Relaxed structures from a DFT study of the aqueous cleavage of the Ge-O bond of Ge(OH)3-OSi(OH)3 (a cluster model of SiGe's oxide) by HF with H3O⁺; 3 further explicit waters, its parts already together

They can include metastable forms and fragments. Learned potentials proposed many of the starting structures.

The reactants' complex (1 F, 1 Ge, 16 H, 11 O and 1 Si atoms, charge +1, singlet), relaxed in B3LYP-D4 in a continuum of water:
30
pbc="F F F"
O -1.538 0.745 -2.157
Si -1.219 2.053 -1.201
O -2.16 2.079 0.139
O -1.49 3.445 -1.995
O 0.306 1.881 -0.72
Ge 1.605 0.999 0.078
O 1.173 0.523 1.719
O 3.023 2.028 0.26
O 1.919 -0.379 -1.014
F 3.166 -2.447 0.183
O -0.314 -1.526 -1.643
O 1.513 -2.247 1.902
O -0.997 -2.239 0.706
O -1.479 0.113 1.949
H -2.372 0.697 -2.652
H -3.094 2.335 0.074
H -1.115 3.583 -2.879
H 2.451 -2.411 0.945
H 3.482 2.186 -0.583
H 2.503 -1.073 -0.619
H -1.89 0.172 2.825
H -0.866 -0.722 -1.893
H -0.652 -1.853 -0.721
H 0.616 -1.146 -1.465
H 1.489 -1.269 2.025
H 0.632 -2.441 1.501
H -1.693 -2.909 0.803
H -1.31 -1.427 1.184
H 0.189 0.421 1.847
H -1.879 0.827 1.402

The products' complex (1 F, 1 Ge, 16 H, 11 O and 1 Si atoms, charge +1, singlet), relaxed in B3LYP-D4 in a continuum of water:
30
pbc="F F F"
O -1.216 3.408 -1.061
Si -1.136 2.058 -0.142
O 0.42 1.904 0.347
O -2.178 2.05 1.119
O -1.653 0.81 -1.056
Ge -1.284 -2.388 0.479
O -0.754 -1.971 2.119
O 0.169 -2.342 -0.52
O -2.675 -1.516 -0.131
F -1.819 -4.058 0.55
O 2.326 -1.148 0.367
O 0.135 -0.557 -2.505
O 1.053 0.064 2.243
O 2.26 0.763 -1.347
H -0.793 4.223 -0.752
H 0.621 1.289 1.098
H -2.134 2.762 1.775
H -1.466 -2.021 2.78
H 0.074 -1.777 -1.341
H 2.427 -0.414 -0.342
H -2.412 -0.611 -0.447
H 1.961 -0.668 1.192
H 0.068 -0.73 -3.457
H 1.546 -1.712 0.051
H -1.021 0.378 -1.692
H 0.991 -0.094 -2.354
H 1.402 0.271 3.124
H 0.339 -0.61 2.361
H 3.045 1.254 -1.637
H 1.703 1.383 -0.819

An intermediate (1 F, 1 Ge, 16 H, 11 O and 1 Si atoms, charge +1, singlet), relaxed in B3LYP-D4 in a continuum of water:
30
pbc="F F F"
O -0.13 1.633 1.914
Si -0.705 0.099 1.75
O 0.585 -0.9 1.804
O -1.821 -0.276 2.884
O -1.498 0.082 0.344
Ge -1.464 -0.543 -1.31
O 0.138 -0.725 -2.11
O -2.999 -0.718 -2.177
O -1.401 1.414 -1.912
F -1.512 -2.313 -0.831
O 2.953 -0.074 0.76
O 0.163 -3.39 1.037
O 0.374 2.766 -0.5
O 2.013 0.928 -1.353
H 0.414 1.871 2.68
H 0.452 -1.873 1.599
H -1.543 -0.378 3.807
H 0.442 -1.648 -2.071
H -3.322 0.129 -2.525
H 2.445 0.503 -0.5
H -1.202 1.543 -2.855
H 3.533 -0.836 0.602
H -0.487 -3.172 0.336
H 2.142 -0.436 1.2
H 0.215 2.54 0.45
H -0.317 -3.949 1.667
H -0.761 1.997 -1.399
H 0.49 3.727 -0.561
H 1.48 1.729 -1.041
H 1.322 0.267 -1.69

An intermediate (1 F, 1 Ge, 16 H, 11 O and 1 Si atoms, charge +1, singlet), relaxed in B3LYP-D4 in a continuum of water:
30
pbc="F F F"
O -1.081 -1.859 0.806
Si -1.058 -0.402 1.608
O -2.526 -0.026 2.206
O -0.049 -0.477 2.882
O -0.554 0.64 0.466
Ge -1.405 1.855 -0.716
O -0.151 3.074 -0.325
O -2.942 1.733 0.22
O -1.101 0.685 -2.078
F -2.218 3.011 -1.933
O 2.675 -0.51 2.266
O 2.104 -1.593 -1.818
O -0.532 -1.736 -1.735
O 1.953 0.365 -0.072
H -1.301 -2.68 1.272
H -2.999 0.615 1.625
H 0.917 -0.574 2.728
H -0.306 3.879 -0.846
H -3.647 2.26 -0.187
H -0.794 -0.744 -1.926
H 3.208 0.091 2.813
H 3.146 -1.36 2.275
H 0.948 0.501 0.095
H -1.483 0.991 -2.916
H 2.602 -2.372 -1.515
H 2.479 -1.361 -2.685
H 0.47 -1.776 -1.812
H -0.755 -1.891 -0.759
H 2.058 -0.377 -0.749
H 2.345 0.039 0.807

An intermediate (1 F, 1 Ge, 16 H, 11 O and 1 Si atoms, charge +1, singlet), relaxed in B3LYP-D4 in a continuum of water:
30
pbc="F F F"
O 0.815 2.001 0.748
Si -0.762 1.81 0.377
O -1.767 1.791 1.652
O -1.075 3.047 -0.622
O -0.955 0.345 -0.415
Ge -1.607 -1.503 0.199
O -3.17 -1.191 -0.585
O -0.217 -2.128 -0.763
O -1.259 -0.914 1.865
F -2.132 -3.152 0.745
O 2.119 -1.209 -0.126
O 0.072 0.387 -2.726
O 1.417 -0.276 2.173
O 2.411 1.027 -1.393
H 1.189 1.327 1.363
H -1.831 0.918 2.093
H -1.962 3.16 -0.995
H -3.191 -0.314 -1.001
H -0.221 -3.1 -0.775
H 2.306 -0.37 -0.673
H -1.603 -1.535 2.529
H 1.943 -0.887 0.827
H 1.007 0.596 -2.505
H 1.228 -1.59 -0.44
H -0.559 0.313 -1.382
H 0.09 -0.5 -3.12
H 1.892 -0.439 3.003
H 0.498 -0.615 2.287
H 3.287 1.375 -1.625
H 2.036 1.627 -0.713
